Relaxed crystal structures

BaSrNiWO6 (F-43m), relaxed in HSE06:
{"group": "F-43m", "cell": {"a": 7.98}, "sites": [["Ba", "4a", 0, 0, 0], ["Sr", "4b", 0.5, 0.5, 0.5], ["Ni", "4c", 0.25, 0.25, 0.25], ["W", "4d", 0.75, 0.75, 0.75], ["O", "24g", 0.5104, 0.25, 0.25]]}

NaBaScWO6 (F-43m), relaxed in HSE06:
{"group": "F-43m", "cell": {"a": 8.035}, "sites": [["Ba", "4a", 0, 0, 0], ["Na", "4b", 0.5, 0.5, 0.5], ["Sc", "4c", 0.25, 0.25, 0.25], ["W", "4d", 0.75, 0.75, 0.75], ["O", "24g", 0.5117, 0.25, 0.25]]}

NaBaHfTaO6 (F-43m), relaxed in HSE06:
{"group": "F-43m", "cell": {"a": 8.136}, "sites": [["Ba", "4a", 0, 0, 0], ["Na", "4b", 0.5, 0.5, 0.5], ["Hf", "4c", 0.25, 0.25, 0.25], ["Ta", "4d", 0.75, 0.75, 0.75], ["O", "24g", 0.5058, 0.25, 0.25]]}

NaBaHfSbO6 (F-43m), relaxed in HSE06:
{"group": "F-43m", "cell": {"a": 8.099}, "sites": [["Ba", "4a", 0, 0, 0], ["Na", "4b", 0.5, 0.5, 0.5], ["Hf", "4c", 0.25, 0.25, 0.25], ["Sb", "4d", 0.75, 0.75, 0.75], ["O", "24g", 0.5058, 0.25, 0.25]]}

NaBaSnTaO6 (F-43m), relaxed in HSE06:
{"group": "F-43m", "cell": {"a": 8.068}, "sites": [["Ba", "4a", 0, 0, 0], ["Na", "4b", 0.5, 0.5, 0.5], ["Sn", "4c", 0.25, 0.25, 0.25], ["Ta", "4d", 0.75, 0.75, 0.75], ["O", "24g", 0.5046, 0.25, 0.25]]}

NaBaSnSbO6 (F-43m), relaxed in HSE06:
{"group": "F-43m", "cell": {"a": 8.041}, "sites": [["Ba", "4a", 0, 0, 0], ["Na", "4b", 0.5, 0.5, 0.5], ["Sn", "4c", 0.25, 0.25, 0.25], ["Sb", "4d", 0.75, 0.75, 0.75], ["O", "24g", 0.5047, 0.25, 0.25]]}

NaBaGeTaO6 (F-43m), relaxed in HSE06:
{"group": "F-43m", "cell": {"a": 7.799}, "sites": [["Ba", "4a", 0, 0, 0], ["Na", "4b", 0.5, 0.5, 0.5], ["Ge", "4c", 0.25, 0.25, 0.25], ["Ta", "4d", 0.75, 0.75, 0.75], ["O", "24g", 0.4954, 0.25, 0.25]]}

LiBaSnTaO6 (R3), relaxed in r2SCAN:
{"group": "R3", "cell": {"a": 5.651, "c": 14.189}, "sites": [["Ba", "3a", 0, 0, 0], ["Li", "3a", 0, 0, 0.4451], ["Sn", "3a", 0, 0, 0.2489], ["Ta", "3a", 0, 0, 0.7541], ["O", "9b", 0.4774, -0.0057, 0.0104], ["O", "9b", 0.5409, 0.993, 0.5019]]}

NaBaSnTaO6 (P42/mmc), relaxed in HSE06:
{"group": "P4_2/mmc", "cell": {"a": 5.705, "c": 16.15}, "sites": [["Na", "4i", 0, 0.5, 0.1208], ["Ba", "4i", 0, 0.5, 0.3733], ["Sn", "2a", 0, 0, 0], ["Ta", "2b", 0.5, 0.5, 0], ["Ta", "2e", 0, 0, 0.25], ["Sn", "2f", 0.5, 0.5, 0.25], ["O", "4g", 0, 0, 0.1273], ["O", "4h", 0.5, 0.5, 0.1226], ["O", "8q", 0.2572, 0.2519, 0], ["O", "8n", 0.2454, 0.2454, 0.25]]}

NaBaSnTaO6 (P4/nmm), relaxed in r2SCAN:
{"group": "P4/nmm", "origin": 1, "cell": {"a": 11.434, "c": 8.086}, "sites": [["Na", "8i", 0, 0.2535, 0.2475], ["Ba", "8i", 0, 0.2486, 0.7492], ["Sn", "2a", 0, 0, 0], ["Sn", "2c", 0, 0.5, 0.0032], ["Sn", "4e", 0.25, 0.25, 0.5], ["Ta", "2b", 0, 0, 0.5], ["Ta", "2c", 0, 0.5, 0.4882], ["Ta", "4d", 0.25, 0.25, 0], ["O", "4f", 0, 0, 0.2546], ["O", "2c", 0, 0.5, 0.2528], ["O", "2c", 0, 0.5, 0.7456], ["O", "8j", 0.2519, 0.7519, 0.2455], ["O", "8g", 0.1273, 0.1273, 0], ["O", "8h", 0.1227, 0.1227, 0.5], ["O", "8j", 0.1273, 0.6273, 0.999], ["O", "8j", 0.1226, 0.6226, 0.5013]]}

NaBaHfSbO6 (P42/mmc), relaxed in HSE06:
{"group": "P4_2/mmc", "cell": {"a": 5.726, "c": 16.212}, "sites": [["Na", "4i", 0, 0.5, 0.1215], ["Ba", "4i", 0, 0.5, 0.3733], ["Hf", "2a", 0, 0, 0], ["Sb", "2b", 0.5, 0.5, 0], ["Sb", "2e", 0, 0, 0.25], ["Hf", "2f", 0.5, 0.5, 0.25], ["O", "4g", 0, 0, 0.1279], ["O", "4h", 0.5, 0.5, 0.122], ["O", "8q", 0.2586, 0.253, 0], ["O", "8n", 0.2442, 0.2442, 0.25]]}

NaBaHfSbO6 (P4/nmm), relaxed in HSE06:
{"group": "P4/nmm", "origin": 1, "cell": {"a": 5.72, "c": 8.135}, "sites": [["Na", "2a", 0, 0, 0], ["Ba", "2b", 0, 0, 0.5], ["Hf", "2c", 0, 0.5, 0.2367], ["Sb", "2c", 0, 0.5, 0.7537], ["O", "2c", 0, 0.5, 0.9923], ["O", "2c", 0, 0.5, 0.5057], ["O", "8j", 0.2556, 0.7556, 0.2524]]}

NaBaHfSbO6 (P21/m), relaxed in HSE06:
{"group": "P2_1/m", "cell": {"a": 5.72, "b": 5.719, "c": 8.133, "beta": 90.07}, "sites": [["Na", "2e", 0.2409, 0.25, 0.0001], ["Ba", "2e", 0.2498, 0.25, 0.5], ["Hf", "2e", 0.7492, 0.25, 0.2366], ["Sb", "2e", 0.7507, 0.25, 0.7538], ["O", "2e", 0.7433, 0.25, 0.5057], ["O", "2e", 0.7645, 0.25, 0.9924], ["O", "4f", 0.0048, 0.5056, 0.2568], ["O", "4f", 0.4935, 0.5055, 0.2477]]}

NaBaHfSbO6 (P42/nnm), relaxed in HSE06:
{"group": "P4_2/nnm", "origin": 2, "cell": {"a": 8.094, "c": 8.115}, "sites": [["Na", "2a", 0.25, 0.75, 0.25], ["Na", "2b", 0.75, 0.25, 0.25], ["Ba", "4c", 0.25, 0.25, 0.25], ["Hf", "4e", 0, 0, 0.5], ["Sb", "4f", 0, 0, 0], ["O", "8m", 0.0073, 0.9927, 0.2441], ["O", "16n", 0.0031, 0.2442, 0.0066]]}
